Relaxed structures: Rb2LiFeF6

In Rb2LiFeF6, one Fe atom in 4 was replaced by Co or Sn. All runs used one cell of 40 atoms, in which the atoms and the lattice relaxed.

Rb2LiFeF6 (Fm-3m), spin-polarized, relaxed in r2SCAN (VASP):
{"group": "Fm-3m", "cell": {"a": 8.176}, "sites": [["F", "24e", 0, 0, 0.261], ["Fe", "4b", 0, 0, 0.5], ["Li", "4a", 0, 0, 0], ["Rb", "8c", 0.25, 0.25, 0.25]]}

Rb2LiFeF6 (Fm-3m), spin-polarized, relaxed in PBEsol (VASP):
{"group": "Fm-3m", "cell": {"a": 8.178}, "sites": [["F", "24e", 0, 0, 0.2607], ["Fe", "4b", 0, 0, 0.5], ["Li", "4a", 0, 0, 0], ["Rb", "8c", 0.25, 0.25, 0.25]]}

Rb2LiFeF6 (Fm-3m), spin-polarized, relaxed in PBEsol+U (SIESTA):
{"group": "Fm-3m", "cell": {"a": 8.145}, "sites": [["F", "24e", 0, 0, 0.2595], ["Fe", "4b", 0, 0, 0.5], ["Li", "4a", 0, 0, 0], ["Rb", "8c", 0.25, 0.25, 0.25]]}

Sn substituting for Fe in Rb2LiFeF6 (Fm-3m), 1 in 4, spin-polarized, relaxed in r2SCAN (VASP):
{"group": "Pm-3m", "cell": {"a": 8.226}, "sites": [["F", "6e", 0, 0, 0.2571], ["F", "6f", 0.2594, 0.5, 0.5], ["F", "12h", 0, 0.2427, 0.5], ["Fe", "3d", 0, 0, 0.5], ["Li", "1a", 0, 0, 0], ["Li", "3c", 0, 0.5, 0.5], ["Rb", "8g", 0.2415, 0.2415, 0.2415], ["Sn", "1b", 0.5, 0.5, 0.5]]}

Sn substituting for Fe in Rb2LiFeF6 (Fm-3m), 1 in 4, spin-polarized, relaxed in PBEsol (VASP):
{"group": "Pm-3m", "cell": {"a": 8.234}, "sites": [["F", "6e", 0, 0, 0.2571], ["F", "6f", 0.2591, 0.5, 0.5], ["F", "12h", 0, 0.2424, 0.5], ["Fe", "3d", 0, 0, 0.5], ["Li", "1a", 0, 0, 0], ["Li", "3c", 0, 0.5, 0.5], ["Rb", "8g", 0.2407, 0.2407, 0.2407], ["Sn", "1b", 0.5, 0.5, 0.5]]}
